Relaxed structures: Pm-3m PrCd(100) on I-42d ZnSnAs2(100)

9 cells of PrCd(100) on 2 of ZnSnAs2(100), with [001] along [010]; the film is strained by +1.4% and +1.3% in the plane and −2.7% along its normal. The learned potential PET-MAD placed the film on the substrate, for up to three pairs of terminations. DFT then relaxed up to 6 Å on each side of the interface, with the rest of the substrate held and the rest of the film rigid, and the same atoms of each slab alone.

The interface (64 As, 27 Cd, 27 Pr, 32 Sn and 32 Zn atoms), relaxed in r2SCAN+rVV10:
182
Lattice="11.7013 0 0 0 11.709 0 0 0 48" pbc="T T F"
Sn 5.369 6.289 6.741
Sn 11.219 6.289 6.741
Zn 5.843 0.044 8.399
Zn 11.693 0.044 8.399
As 1.626 1.674 8.521
As 7.476 1.674 8.521
As 4.205 10.082 8.542
As 10.055 10.082 8.542
As 4.992 4.964 8.938
As 10.843 4.964 8.938
As 0.973 6.69 8.918
As 6.824 6.69 8.918
Sn 2.871 0.051 10.15
Sn 8.722 0.051 10.15
Zn 0.171 2.835 10.12
Zn 6.022 2.835 10.12
Zn 3.015 5.795 10.212
Zn 8.865 5.795 10.212
Sn 5.757 8.783 10.232
Sn 11.607 8.783 10.232
As 1.502 4.369 11.529
As 7.352 4.369 11.529
As 4.541 1.495 11.62
As 10.391 1.495 11.62
As 4.187 7.327 11.719
As 10.038 7.327 11.719
As 1.461 10.225 11.789
As 7.312 10.225 11.789
Zn 0 0 13.121
Zn 5.851 0 13.121
Sn 2.925 2.927 13.121
Sn 8.776 2.927 13.121
Sn 0 5.854 13.121
Sn 5.851 5.854 13.121
Zn 2.925 8.782 13.121
Zn 8.776 8.782 13.121
As 4.388 10.245 14.446
As 10.239 10.245 14.446
As 1.325 1.464 14.583
As 7.176 1.464 14.583
As 1.6 7.318 14.583
As 7.451 7.318 14.583
As 4.388 4.391 14.721
As 10.239 4.391 14.721
Sn 2.925 0 16.046
Sn 8.776 0 16.046
Zn 0 2.927 16.046
Zn 5.851 2.927 16.046
Zn 2.925 5.854 16.046
Zn 8.776 5.854 16.046
Sn 0 8.782 16.046
Sn 5.851 8.782 16.046
As 1.463 4.391 17.371
As 7.313 4.391 17.371
As 4.526 1.464 17.509
As 10.376 1.464 17.509
As 4.25 7.318 17.509
As 10.101 7.318 17.509
As 1.463 10.245 17.646
As 7.313 10.245 17.646
Zn 0 0 18.971
Zn 5.851 0 18.971
Sn 2.925 2.927 18.971
Sn 8.776 2.927 18.971
Sn 0 5.854 18.971
Sn 5.851 5.854 18.971
Zn 2.925 8.782 18.971
Zn 8.776 8.782 18.971
As 4.388 10.245 20.296
As 10.239 10.245 20.296
As 1.325 1.464 20.434
As 7.176 1.464 20.434
As 1.6 7.318 20.434
As 7.451 7.318 20.434
As 4.388 4.391 20.572
As 10.239 4.391 20.572
Sn 2.925 0 21.897
Sn 8.776 0 21.897
Zn 0 2.927 21.897
Zn 5.851 2.927 21.897
Zn 2.925 5.854 21.897
Zn 8.776 5.854 21.897
Sn 0 8.782 21.897
Sn 5.851 8.782 21.897
As 1.463 4.391 23.222
As 7.313 4.391 23.222
As 4.526 1.464 23.359
As 10.376 1.464 23.359
As 4.25 7.318 23.359
As 10.101 7.318 23.359
As 1.463 10.245 23.497
As 7.313 10.245 23.497
Zn 0 0 24.822
Zn 5.851 0 24.822
Sn 2.925 2.927 24.822
Sn 8.776 2.927 24.822
Sn 0 5.854 24.822
Sn 5.851 5.854 24.822
Zn 2.925 8.782 24.822
Zn 8.776 8.782 24.822
As 10.277 10.221 26.014
As 4.256 10.315 26.229
As 7.104 1.519 26.309
As 10.132 4.512 26.348
As 1.552 7.361 26.304
As 7.391 7.376 26.267
As 1.414 1.439 26.356
As 4.508 4.276 26.449
Zn 2.67 5.472 27.322
Zn 11.623 3.023 27.406
Sn 8.845 0.029 27.54
Zn 8.805 6.024 27.667
Sn 5.566 8.638 27.722
Sn 0.066 9.079 27.784
Zn 5.886 2.865 28.058
Sn 2.758 10.231 28.495
Sn 2.049 1.409 29.022
As 10.51 1.439 29.022
As 1.294 4.384 28.963
As 7.31 10.246 28.988
As 7.548 4.427 29.081
As 10.135 7.344 29.371
Pr 1.629 7.267 29.852
As 4.659 1.831 30.064
Pr 7.176 7.31 30.232
Sn 8.254 1.984 30.337
Pr 10.365 4.482 30.287
Zn 4.42 8.866 30.501
Zn 9.182 9.676 30.542
As 4.328 6.242 30.725
As 0.357 9.753 30.942
Pr 2.623 3.752 31.443
Pr 2.789 11.405 31.539
Pr 6.452 11.448 31.482
Pr 6.182 4.005 31.577
Pr 10.666 0.389 31.806
Pr 10.501 7.657 32.303
Cd 8.337 5.622 33.346
Cd 4.671 9.344 33.303
Cd 8.31 2.075 33.437
Cd 0.935 5.671 33.372
Cd 8.431 9.768 33.358
Cd 4.474 6.039 33.465
Cd 1.01 1.926 33.686
Cd 4.603 1.903 33.658
Cd 0.802 9.82 33.69
Pr 10.521 3.89 35.119
Pr 6.676 7.744 35.227
Pr 10.43 0.02 35.424
Pr 2.639 7.781 35.391
Pr 2.799 11.625 35.418
Pr 6.596 11.657 35.365
Pr 2.759 3.908 35.504
Pr 6.545 3.901 35.487
Pr 10.434 7.754 35.496
Cd 0.749 1.924 37.276
Cd 4.65 1.924 37.276
Cd 8.55 1.924 37.276
Cd 0.749 5.827 37.276
Cd 4.65 5.827 37.276
Cd 8.55 5.827 37.276
Cd 0.749 9.73 37.276
Cd 4.65 9.73 37.276
Cd 8.55 9.73 37.276
Pr 2.696 3.867 39.238
Pr 6.597 3.867 39.238
Pr 10.497 3.867 39.238
Pr 2.696 7.77 39.238
Pr 6.597 7.77 39.238
Pr 10.497 7.77 39.238
Pr 2.696 11.673 39.238
Pr 6.597 11.673 39.238
Pr 10.497 11.673 39.238
Cd 0.749 1.915 41.06
Cd 4.649 1.915 41.06
Cd 8.55 1.915 41.06
Cd 0.749 5.818 41.06
Cd 4.649 5.818 41.06
Cd 8.55 5.818 41.06
Cd 0.749 9.721 41.06
Cd 4.649 9.721 41.06
Cd 8.55 9.721 41.06

The strained slab of Pm-3m PrCd(100) alone (27 Cd and 27 Pr atoms), relaxed in r2SCAN+rVV10:
54
Lattice="11.7013 0 0 0 11.709 0 0 0 23.04" pbc="T T F"
Pr 6.596 -0.001 7.005
Pr 2.699 3.887 7.005
Pr 6.597 3.885 7.005
Pr 10.498 3.888 7.008
Pr 2.699 7.8 7.012
Pr 6.597 7.8 7.01
Pr 10.498 7.799 7.014
Pr 2.7 11.707 7.006
Pr 10.499 11.707 7.005
Cd 0.748 1.942 8.743
Cd 4.647 1.944 8.748
Cd 8.548 1.942 8.744
Cd 0.75 5.84 8.729
Cd 4.649 5.84 8.73
Cd 8.544 5.84 8.727
Cd 0.748 9.757 8.732
Cd 4.649 9.755 8.733
Cd 8.547 9.758 8.731
Pr 2.697 3.896 10.633
Pr 6.598 3.895 10.633
Pr 10.498 3.896 10.631
Pr 2.698 7.798 10.627
Pr 6.598 7.798 10.628
Pr 10.498 7.797 10.626
Pr 2.698 11.7 10.634
Pr 6.597 11.701 10.634
Pr 10.498 11.7 10.634
Cd 0.747 1.944 12.486
Cd 4.647 1.944 12.486
Cd 8.548 1.944 12.486
Cd 0.747 5.848 12.486
Cd 4.647 5.848 12.486
Cd 8.548 5.848 12.486
Cd 0.747 9.75 12.486
Cd 4.647 9.75 12.486
Cd 8.548 9.75 12.486
Pr 2.694 3.887 14.448
Pr 6.595 3.887 14.448
Pr 10.495 3.887 14.448
Pr 2.694 7.79 14.448
Pr 6.595 7.79 14.448
Pr 10.495 7.79 14.448
Pr 2.694 11.693 14.448
Pr 6.595 11.693 14.448
Pr 10.495 11.693 14.448
Cd 0.747 1.935 16.27
Cd 4.647 1.935 16.27
Cd 8.547 1.935 16.27
Cd 0.747 5.838 16.27
Cd 4.647 5.838 16.27
Cd 8.547 5.838 16.27
Cd 0.747 9.741 16.27
Cd 4.647 9.741 16.27
Cd 8.547 9.741 16.27

The interface (64 As, 27 Cd, 27 Pr, 32 Sn and 32 Zn atoms), relaxed in r2SCAN+rVV10:
182
Lattice="11.7013 0 0 0 11.709 0 0 0 48" pbc="T T F"
As 1.032 0.709 6.903
As 6.883 0.709 6.903
As 5.17 10.6 6.929
As 11.02 10.6 6.929
Sn 3.039 11.505 8.448
Sn 8.89 11.505 8.448
Sn 0.461 8.628 8.465
Sn 6.312 8.628 8.465
Zn 0.359 2.326 8.597
Zn 6.209 2.326 8.597
Zn 2.297 6.576 8.874
Zn 8.147 6.576 8.874
As 1.407 4.38 9.63
As 7.258 4.38 9.63
As 4.421 1.465 9.935
As 10.271 1.465 9.935
As 4.326 7.476 9.856
As 10.176 7.476 9.856
As 1.544 10.243 10.203
As 7.394 10.243 10.203
Sn 5.789 5.855 11.319
Sn 11.64 5.855 11.319
Zn 5.836 0.019 11.366
Zn 11.687 0.019 11.366
Sn 2.889 2.984 11.361
Sn 8.739 2.984 11.361
Zn 2.964 8.775 11.432
Zn 8.815 8.775 11.432
As 4.388 10.245 12.694
As 10.239 10.245 12.694
As 1.325 1.464 12.831
As 7.176 1.464 12.831
As 1.6 7.318 12.831
As 7.451 7.318 12.831
As 4.388 4.391 12.969
As 10.239 4.391 12.969
Sn 2.925 0 14.294
Sn 8.776 0 14.294
Zn 0 2.927 14.294
Zn 5.851 2.927 14.294
Zn 2.925 5.854 14.294
Zn 8.776 5.854 14.294
Sn 0 8.782 14.294
Sn 5.851 8.782 14.294
As 1.463 4.391 15.619
As 7.313 4.391 15.619
As 4.526 1.464 15.756
As 10.376 1.464 15.756
As 4.25 7.318 15.756
As 10.101 7.318 15.756
As 1.463 10.245 15.894
As 7.313 10.245 15.894
Zn 0 0 17.219
Zn 5.851 0 17.219
Sn 2.925 2.927 17.219
Sn 8.776 2.927 17.219
Sn 0 5.854 17.219
Sn 5.851 5.854 17.219
Zn 2.925 8.782 17.219
Zn 8.776 8.782 17.219
As 4.388 10.245 18.544
As 10.239 10.245 18.544
As 1.325 1.464 18.682
As 7.176 1.464 18.682
As 1.6 7.318 18.682
As 7.451 7.318 18.682
As 4.388 4.391 18.819
As 10.239 4.391 18.819
Sn 2.925 0 20.145
Sn 8.776 0 20.145
Zn 0 2.927 20.145
Zn 5.851 2.927 20.145
Zn 2.925 5.854 20.145
Zn 8.776 5.854 20.145
Sn 0 8.782 20.145
Sn 5.851 8.782 20.145
As 1.463 4.391 21.469
As 7.313 4.391 21.469
As 4.526 1.464 21.607
As 10.376 1.464 21.607
As 4.25 7.318 21.607
As 10.101 7.318 21.607
As 1.463 10.245 21.745
As 7.313 10.245 21.745
Zn 0 0 23.07
Zn 5.851 0 23.07
Sn 2.925 2.927 23.07
Sn 8.776 2.927 23.07
Sn 0 5.854 23.07
Sn 5.851 5.854 23.07
Zn 2.925 8.782 23.07
Zn 8.776 8.782 23.07
As 4.388 10.245 24.395
As 10.239 10.245 24.395
As 1.325 1.464 24.532
As 7.176 1.464 24.532
As 1.6 7.318 24.532
As 7.451 7.318 24.532
As 4.388 4.391 24.67
As 10.239 4.391 24.67
Zn 11.691 2.942 25.936
Zn 8.668 5.731 25.904
Sn 8.834 0.016 25.973
Zn 5.811 2.921 25.981
Zn 3.05 5.943 26.045
Sn 0.013 8.823 26
Sn 2.849 11.608 26.018
Sn 5.794 8.78 26.065
As 1.53 4.372 27.106
As 10.138 7.174 27.188
As 7.187 4.412 27.389
As 4.418 1.444 27.456
As 10.374 1.524 27.464
As 7.364 10.299 27.633
As 4.312 7.373 27.739
As 1.349 10.331 27.822
Zn 6.523 0.785 28.561
Sn 0.342 6.108 28.626
Zn 8.656 8.394 28.63
Sn 2.482 2.656 28.833
Sn 8.514 2.687 28.882
Sn 6.584 6.486 28.941
Zn 0.317 0.676 29.103
Zn 2.449 8.508 29.221
Pr 5.458 3.447 30.154
Pr 4.212 11.37 30.207
Pr 8.647 11.326 30.43
As 10.335 8.902 30.492
As 10.414 4.839 30.672
As 2.918 4.878 30.832
Pr 4.471 7.313 31.288
As 6.356 9.694 31.329
Pr 0.865 10.464 31.373
Pr 0.873 2.745 31.48
Pr 8.37 7.049 31.533
Pr 0.731 6.828 31.551
Pr 8.547 3.014 32.036
Cd 6.178 0.901 32.725
Cd 2.89 0.718 33.075
Cd 10.481 0.74 33.217
Cd 6.412 5.066 33.354
Cd 2.706 4.947 33.531
Cd 10.447 8.91 33.459
Cd 10.553 5.006 33.555
Cd 2.718 8.85 33.604
Cd 6.463 8.513 33.724
Pr 4.662 2.788 34.983
Pr 8.424 10.841 35.053
Pr 4.636 10.791 35.241
Pr 0.721 2.908 35.267
Pr 8.473 2.898 35.263
Pr 0.723 6.927 35.343
Pr 0.754 10.837 35.288
Pr 4.579 6.78 35.447
Pr 8.572 6.811 35.357
Cd 2.674 0.991 37.125
Cd 6.574 0.991 37.125
Cd 10.475 0.991 37.125
Cd 2.674 4.894 37.125
Cd 6.574 4.894 37.125
Cd 10.475 4.894 37.125
Cd 2.674 8.797 37.125
Cd 6.574 8.797 37.125
Cd 10.475 8.797 37.125
Pr 0.72 2.934 39.087
Pr 4.621 2.934 39.087
Pr 8.521 2.934 39.087
Pr 0.72 6.837 39.087
Pr 4.621 6.837 39.087
Pr 8.521 6.837 39.087
Pr 0.72 10.74 39.087
Pr 4.621 10.74 39.087
Pr 8.521 10.74 39.087
Cd 2.673 0.982 40.909
Cd 6.574 0.982 40.909
Cd 10.474 0.982 40.909
Cd 2.673 4.885 40.909
Cd 6.574 4.885 40.909
Cd 10.474 4.885 40.909
Cd 2.673 8.788 40.909
Cd 6.574 8.788 40.909
Cd 10.474 8.788 40.909

The interface (64 As, 27 Cd, 27 Pr, 32 Sn and 32 Zn atoms), relaxed in r2SCAN+rVV10:
182
Lattice="11.7013 0 0 0 11.709 0 0 0 48" pbc="T T F"
As 1.032 0.709 7.216
As 6.883 0.709 7.216
As 5.17 10.6 7.241
As 11.02 10.6 7.241
Sn 0.461 8.628 8.777
Sn 6.312 8.628 8.777
Sn 3.039 11.505 8.761
Sn 8.89 11.505 8.761
Zn 0.359 2.326 8.909
Zn 6.209 2.326 8.909
Zn 2.297 6.576 9.186
Zn 8.147 6.576 9.186
As 1.407 4.38 9.942
As 7.258 4.38 9.942
As 4.421 1.465 10.248
As 10.271 1.465 10.248
As 4.326 7.476 10.169
As 10.176 7.476 10.169
As 1.544 10.243 10.515
As 7.394 10.243 10.515
Sn 5.789 5.855 11.631
Sn 11.64 5.855 11.631
Zn 5.836 0.019 11.678
Zn 11.687 0.019 11.678
Sn 2.889 2.984 11.673
Sn 8.739 2.984 11.673
Zn 2.964 8.775 11.745
Zn 8.815 8.775 11.745
As 4.388 10.245 13.006
As 10.239 10.245 13.006
As 1.325 1.464 13.143
As 7.176 1.464 13.143
As 1.6 7.318 13.143
As 7.451 7.318 13.143
As 4.388 4.391 13.281
As 10.239 4.391 13.281
Sn 2.925 0 14.606
Sn 8.776 0 14.606
Zn 0 2.927 14.606
Zn 5.851 2.927 14.606
Zn 2.925 5.854 14.606
Zn 8.776 5.854 14.606
Sn 0 8.782 14.606
Sn 5.851 8.782 14.606
As 1.463 4.391 15.931
As 7.313 4.391 15.931
As 4.526 1.464 16.069
As 10.376 1.464 16.069
As 4.25 7.318 16.069
As 10.101 7.318 16.069
As 1.463 10.245 16.206
As 7.313 10.245 16.206
Zn 0 0 17.532
Zn 5.851 0 17.532
Sn 2.925 2.927 17.532
Sn 8.776 2.927 17.532
Sn 0 5.854 17.532
Sn 5.851 5.854 17.532
Zn 2.925 8.782 17.532
Zn 8.776 8.782 17.532
As 4.388 10.245 18.857
As 10.239 10.245 18.857
As 1.325 1.464 18.994
As 7.176 1.464 18.994
As 1.6 7.318 18.994
As 7.451 7.318 18.994
As 4.388 4.391 19.132
As 10.239 4.391 19.132
Sn 2.925 0 20.457
Sn 8.776 0 20.457
Zn 0 2.927 20.457
Zn 5.851 2.927 20.457
Zn 2.925 5.854 20.457
Zn 8.776 5.854 20.457
Sn 0 8.782 20.457
Sn 5.851 8.782 20.457
As 1.463 4.391 21.782
As 7.313 4.391 21.782
As 4.526 1.464 21.919
As 10.376 1.464 21.919
As 4.25 7.318 21.919
As 10.101 7.318 21.919
As 1.463 10.245 22.057
As 7.313 10.245 22.057
Zn 0 0 23.382
Zn 5.851 0 23.382
Sn 2.925 2.927 23.382
Sn 8.776 2.927 23.382
Sn 0 5.854 23.382
Sn 5.851 5.854 23.382
Zn 2.925 8.782 23.382
Zn 8.776 8.782 23.382
As 4.388 10.245 24.707
As 10.239 10.245 24.707
As 1.325 1.464 24.845
As 7.176 1.464 24.845
As 1.6 7.318 24.845
As 7.451 7.318 24.845
As 4.388 4.391 24.983
As 10.239 4.391 24.983
Zn 8.703 5.794 26.219
Sn 2.984 0.012 26.341
Sn 8.798 0.007 26.287
Zn 5.788 2.892 26.343
Zn 0.066 3.003 26.251
Zn 2.982 5.908 26.327
Sn 0.036 8.828 26.29
Sn 5.841 8.807 26.341
As 10.377 1.55 27.647
As 1.607 4.31 27.647
As 7.248 4.414 27.552
As 10.02 7.34 27.564
As 4.235 7.404 27.841
As 4.464 1.468 27.976
As 1.52 10.229 27.985
As 7.346 10.298 27.974
Sn 11.627 5.835 28.919
Zn 0.341 0.401 28.974
Sn 8.488 2.693 29.084
Zn 8.893 8.74 29.153
Sn 5.697 5.7 29.256
Zn 5.887 11.694 29.45
Sn 2.358 2.344 29.494
Zn 2.852 8.722 29.485
Cd 3.18 4.947 30.407
As 10.224 4.208 30.515
As 7.303 7.499 30.585
As 0.739 7.756 30.551
Cd 10.967 10.24 30.645
Cd 4.565 9.851 31.174
Cd 11.652 1.642 31.315
Cd 7.927 10.238 31.28
Cd 4.613 1.516 31.391
Cd 7.691 1.548 31.479
Cd 7.88 5.122 31.715
Cd 0.616 5.345 31.971
Pr 9.999 7.722 32.455
As 4.507 5.475 32.699
Pr 2.525 7.645 32.934
Pr 2.047 11.259 32.926
Pr 2.5 3.27 33.193
Pr 6.258 7.66 33.314
Pr 10.07 3.526 33.404
Pr 9.973 11.485 33.44
Pr 6.042 11.445 33.516
Pr 6.223 3.423 33.732
Cd 0.369 5.685 34.969
Cd 8.297 5.729 35.039
Cd 0.287 9.275 34.985
Cd 0.437 1.589 35.232
Cd 8.268 9.336 35.202
Cd 4.058 9.487 35.194
Cd 4.071 5.582 35.328
Cd 4.049 1.51 35.361
Cd 8.155 1.575 35.464
Pr 2.244 3.57 37.077
Pr 6.144 3.57 37.077
Pr 10.045 3.57 37.077
Pr 2.244 7.473 37.077
Pr 6.144 7.473 37.077
Pr 10.045 7.473 37.077
Pr 2.244 11.376 37.077
Pr 6.144 11.376 37.077
Pr 10.045 11.376 37.077
Cd 0.297 1.614 39.087
Cd 4.197 1.614 39.087
Cd 8.098 1.614 39.087
Cd 0.297 5.517 39.087
Cd 4.197 5.517 39.087
Cd 8.098 5.517 39.087
Cd 0.297 9.42 39.087
Cd 4.197 9.42 39.087
Cd 8.098 9.42 39.087
Pr 2.246 3.563 40.83
Pr 6.146 3.563 40.83
Pr 10.047 3.563 40.83
Pr 2.246 7.466 40.83
Pr 6.146 7.466 40.83
Pr 10.047 7.466 40.83
Pr 2.246 11.369 40.83
Pr 6.146 11.369 40.83
Pr 10.047 11.369 40.83

The strained slab of Pm-3m PrCd(100) alone (27 Cd and 27 Pr atoms), relaxed in r2SCAN+rVV10:
54
Lattice="11.7013 0 0 0 11.709 0 0 0 23.04" pbc="T T F"
Cd 0.147 1.639 6.887
Cd 4.08 1.628 6.881
Cd 7.975 1.63 6.886
Cd 0.168 5.595 6.881
Cd 4.079 5.619 6.886
Cd 7.958 5.62 6.884
Cd 0.148 9.511 6.885
Cd 4.08 9.499 6.888
Cd 7.973 9.496 6.892
Pr 2.119 3.626 8.703
Pr 6.019 3.627 8.71
Pr 9.915 3.631 8.712
Pr 2.113 7.542 8.726
Pr 6.018 7.541 8.738
Pr 9.92 7.538 8.735
Pr 2.116 11.432 8.74
Pr 6.019 11.434 8.749
Pr 9.916 11.432 8.752
Cd 0.173 5.572 10.643
Cd 4.062 5.574 10.641
Cd 7.966 5.575 10.648
Cd 0.169 1.699 10.651
Cd 4.065 1.695 10.652
Cd 7.966 1.699 10.656
Cd 0.169 9.483 10.666
Cd 4.061 9.483 10.665
Cd 7.97 9.48 10.67
Pr 2.115 3.634 12.519
Pr 6.016 3.634 12.519
Pr 9.916 3.634 12.519
Pr 2.115 7.537 12.519
Pr 6.016 7.537 12.519
Pr 9.916 7.537 12.519
Pr 2.115 11.44 12.519
Pr 6.016 11.44 12.519
Pr 9.916 11.44 12.519
Cd 0.168 1.678 14.528
Cd 4.069 1.678 14.528
Cd 7.969 1.678 14.528
Cd 0.168 5.581 14.528
Cd 4.069 5.581 14.528
Cd 7.969 5.581 14.528
Cd 0.168 9.484 14.528
Cd 4.069 9.484 14.528
Cd 7.969 9.484 14.528
Pr 2.117 3.627 16.271
Pr 6.018 3.627 16.271
Pr 9.918 3.627 16.271
Pr 2.117 7.53 16.271
Pr 6.018 7.53 16.271
Pr 9.918 7.53 16.271
Pr 2.117 11.433 16.271
Pr 6.018 11.433 16.271
Pr 9.918 11.433 16.271
